Relaxed crystal structures

Ba3Ca2As3 (P63/mcm), relaxed in r2SCAN+rVV10:
{"group": "P6_3/mcm", "cell": {"a": 9.178, "c": 7.049}, "sites": [["Ca", "4d", "1/3", "2/3", 0], ["Ba", "6g", 0.2567, 0, 0.25], ["As", "6g", 0.6039, 0, 0.25]]}

Li3La2As3 (P63/mcm), relaxed in r2SCAN+rVV10:
{"group": "P6_3/mcm", "cell": {"a": 7.676, "c": 7.867}, "sites": [["La", "4d", "1/3", "2/3", 0], ["Li", "6g", 0.2555, 0, 0.25], ["As", "6g", 0.617, 0, 0.25]]}

Sr3Ca2As3 (P63/mcm), relaxed in r2SCAN+rVV10:
{"group": "P6_3/mcm", "cell": {"a": 8.826, "c": 6.862}, "sites": [["Ca", "4d", "1/3", "2/3", 0], ["Sr", "6g", 0.2562, 0, 0.25], ["As", "6g", 0.6072, 0, 0.25]]}

Sr2Ca3As3 (P63/mcm), relaxed in r2SCAN+rVV10:
{"group": "P6_3/mcm", "cell": {"a": 8.618, "c": 7.13}, "sites": [["Sr", "4d", "1/3", "2/3", 0], ["Ca", "6g", 0.2523, 0, 0.25], ["As", "6g", 0.6139, 0, 0.25]]}

V2Mn3As3 (P63/mcm), relaxed in r2SCAN+rVV10:
{"group": "P6_3/mcm", "cell": {"a": 7.264, "c": 5.211}, "sites": [["V", "4d", "1/3", "2/3", 0], ["Mn", "6g", 0.2433, 0, 0.25], ["As", "6g", 0.6128, 0, 0.25]]}

Ti3V2As3 (P63/mcm), relaxed in r2SCAN+rVV10:
{"group": "P6_3/mcm", "cell": {"a": 7.376, "c": 5.031}, "sites": [["V", "4d", "1/3", "2/3", 0], ["Ti", "6g", 0.2572, 0, 0.25], ["As", "6g", 0.614, 0, 0.25]]}

Sr3Yb2As3 (P63/mcm), relaxed in r2SCAN+rVV10:
{"group": "P6_3/mcm", "cell": {"a": 8.778, "c": 6.765}, "sites": [["Yb", "4d", "1/3", "2/3", 0], ["Sr", "6g", 0.2548, 0, 0.25], ["As", "6g", 0.605, 0, 0.25]]}

Ca3Mg2As3 (P63/mcm), relaxed in r2SCAN+rVV10:
{"group": "P6_3/mcm", "cell": {"a": 8.278, "c": 6.253}, "sites": [["Mg", "4d", "1/3", "2/3", 0], ["Ca", "6g", 0.2626, 0, 0.25], ["As", "6g", 0.6123, 0, 0.25]]}

Sr3Ca2As3 (P63/mcm), relaxed in r2SCANh:
{"group": "P6_3/mcm", "cell": {"a": 8.854, "c": 6.921}, "sites": [["Ca", "4d", "1/3", "2/3", 0], ["Sr", "6g", 0.2564, 0, 0.25], ["As", "6g", 0.6071, 0, 0.25]]}
